Relaxed structures: GaSb/In0.8125Al0.1875As0.75Sb0.25 on GaSb(001)

Each layer is strained to the substrate's lattice, and an alloy is one quasirandom cell.

A superlattice of the two layers (Al5As17Ga24In19Sb31), relaxed in r2SCAN:
96
Lattice="8.6394 0 0 0 8.6394 0 0 0 36.7006" pbc="T T T"
Ga 0.004 4.315 0.693
Ga 0.001 0.005 0.754
Ga 4.315 4.219 0.816
Ga 4.319 0.107 0.886
Sb 2.129 0.02 2.334
Sb 6.511 0.021 2.331
Sb 2.131 4.298 2.29
Sb 6.507 4.298 2.282
Ga 6.514 2.172 3.85
Ga 2.153 6.469 3.811
Ga 6.487 6.468 3.807
Ga 2.125 2.17 3.853
Sb 4.32 2.166 5.34
Sb 4.32 6.472 5.335
Sb 8.639 6.474 5.347
Sb 8.638 2.168 5.401
Ga 0 4.332 6.893
Ga 4.32 4.32 6.874
Ga -0.001 8.629 6.884
Ga 4.32 8.638 6.868
Sb 2.161 4.323 8.404
Sb 6.478 4.323 8.404
Sb 2.16 8.635 8.405
Sb 6.479 8.635 8.405
Ga 2.153 2.163 9.927
Ga 6.485 2.162 9.926
Ga 2.155 6.475 9.932
Ga 6.483 6.475 9.931
Sb 4.32 2.164 11.439
Sb 4.32 6.472 11.437
Sb 8.638 2.166 11.469
Sb 8.638 6.47 11.468
Ga 4.32 8.634 12.94
Ga 4.321 4.321 12.967
Ga 8.637 4.319 13.022
Ga 8.638 8.636 12.986
Sb 2.188 4.323 14.521
Sb 6.45 4.323 14.529
Sb 2.185 8.631 14.477
Sb 6.453 8.631 14.481
Ga 2.211 2.135 16.011
Ga 6.424 2.132 16.02
Ga 2.199 6.498 16.037
Ga 6.439 6.501 16.046
Sb 0.002 2.122 17.425
Sb 0.003 6.507 17.486
Sb 4.312 2.111 17.632
Sb 4.314 6.522 17.643
Al 4.318 4.313 19.115
In 8.638 4.284 19.121
In 0.014 0.028 19.241
Al 4.306 0.001 19.293
As 6.398 0.023 20.643
As 2.241 0.02 20.699
Sb 2.245 4.288 20.737
Sb 6.391 4.288 20.733
In 2.117 6.578 22.308
In 6.514 6.607 22.264
In 2.204 2.045 22.401
In 6.434 2.017 22.363
As 8.62 2.108 23.844
As 8.616 6.534 23.837
As 4.339 1.994 23.975
Sb 4.336 6.605 23.97
In 8.548 4.321 25.309
In 8.636 0.005 25.439
In 4.411 4.213 25.39
Al 4.325 0.088 25.525
As 2.259 0.023 26.876
As 6.383 0.019 26.878
Sb 2.148 4.312 26.971
As 6.489 4.309 26.973
In 6.42 6.525 28.442
In 6.435 2.121 28.465
In 2.227 6.615 28.525
In 2.213 2.038 28.552
As 8.621 2.081 29.91
As 8.622 6.564 29.905
As 4.347 2.112 30.128
As 4.346 6.539 30.124
In 0.004 4.314 31.27
Al 4.324 4.327 31.333
Al 4.341 0.005 31.537
In 8.611 0.015 31.517
As 2.248 0.024 32.906
Sb 2.228 4.306 32.913
Sb 6.419 4.305 32.916
As 6.384 0.023 32.956
In 2.104 6.58 34.499
In 6.536 6.566 34.519
In 2.187 2.068 34.579
In 6.453 2.08 34.599
As 0.005 2.124 36.094
As 0.006 6.517 36.096
As 4.314 2.132 36.163
Sb 4.315 6.509 36.174
